Relaxed structures: PtSeTe on ZrNCl

In the stack, the two sheets are strained by up to about 3% to share a cell.

The stack (Cl26N26Pt12Se12Te12Zr26), relaxed in r2SCAN+rVV10:
114
Lattice="13.1392 0 0 6.5696 11.3789 0 0 0 26.6215" pbc="T T F"
Cl 2.021 0.582 7.029
Cl 11.625 1.459 7.029
Cl 8.087 2.335 7.029
Cl 4.548 3.208 7.029
Cl 14.15 4.085 7.029
Cl 10.613 4.958 7.029
Cl 7.074 5.836 7.029
Cl 16.678 6.712 7.029
Cl 13.139 7.586 7.029
Cl 9.602 8.461 7.029
Cl 6.063 9.338 7.029
Cl 15.666 10.212 7.029
Cl 12.127 11.088 7.029
Zr 0 0 8.817
Zr 9.601 0.874 8.816
Zr 6.065 1.752 8.818
Zr 2.526 2.628 8.816
Zr 12.127 3.501 8.817
Zr 8.59 4.376 8.818
Zr 5.054 5.251 8.818
Zr 14.655 6.128 8.818
Zr 11.119 7.002 8.818
Zr 7.582 7.877 8.816
Zr 17.183 8.751 8.817
Zr 13.644 9.628 8.818
Zr 10.108 10.506 8.816
N 7.58 0.291 9.263
N 4.043 1.169 9.263
N 13.645 2.043 9.262
N 10.106 2.916 9.263
N 6.57 3.793 9.264
N 3.032 4.67 9.263
N 12.634 5.543 9.264
N 9.098 6.418 9.262
N 5.56 7.294 9.263
N 15.16 8.169 9.264
N 11.623 9.045 9.263
N 8.086 9.92 9.261
N 17.687 10.795 9.262
N -0.001 0 10.967
N 9.599 0.875 10.97
N 6.065 1.751 10.971
N 2.527 2.628 10.969
N 12.127 3.501 10.97
N 8.591 4.376 10.971
N 5.054 5.251 10.971
N 14.655 6.126 10.972
N 11.119 7.003 10.971
N 7.583 7.876 10.968
N 17.181 8.751 10.969
N 13.645 9.629 10.972
N 10.109 10.506 10.968
Zr 7.58 0.292 11.414
Zr 4.043 1.168 11.412
Zr 13.645 2.043 11.411
Zr 10.107 2.917 11.414
Zr 6.57 3.793 11.416
Zr 3.032 4.668 11.415
Zr 12.633 5.543 11.416
Zr 9.097 6.419 11.412
Zr 5.559 7.294 11.412
Zr 15.161 8.169 11.415
Zr 11.624 9.046 11.414
Zr 8.086 9.92 11.408
Zr 17.686 10.796 11.41
Cl 2.014 0.589 13.194
Cl 11.617 1.452 13.2
Cl 8.085 2.334 13.213
Cl 4.547 3.212 13.211
Cl 14.143 4.084 13.21
Cl 10.613 4.96 13.211
Cl 7.082 5.835 13.206
Cl 16.682 6.707 13.209
Cl 13.141 7.587 13.213
Cl 9.608 8.471 13.199
Cl 6.069 9.332 13.191
Cl 15.668 10.203 13.207
Cl 12.126 11.094 13.209
Te 2.503 0.166 16.878
Te 9.069 0.174 16.868
Te 5.786 2.064 16.865
Te 12.359 2.07 16.874
Te 2.502 3.964 16.868
Te 9.069 3.964 16.865
Te 5.779 5.86 16.869
Te 12.355 5.859 16.865
Te 9.066 7.751 16.875
Te 15.636 7.758 16.868
Te 12.354 9.648 16.868
Te 5.782 9.656 16.881
Pt 0.311 0.172 18.319
Pt 6.879 0.17 18.311
Pt 3.596 2.067 18.313
Pt 10.164 2.068 18.312
Pt 6.878 3.963 18.309
Pt 13.451 3.964 18.313
Pt 3.594 5.861 18.314
Pt 10.165 5.858 18.313
Pt 6.878 7.755 18.316
Pt 13.448 7.755 18.313
Pt 10.165 9.649 18.315
Pt 16.73 9.653 18.314
Se 4.69 0.169 19.642
Se 11.257 0.171 19.644
Se 1.407 2.07 19.644
Se 7.974 2.067 19.64
Se 4.69 3.964 19.641
Se 11.261 3.963 19.642
Se 7.974 5.857 19.642
Se 14.544 5.86 19.643
Se 4.687 7.757 19.644
Se 11.261 7.754 19.644
Se 7.975 9.651 19.644
Se 14.541 9.652 19.642
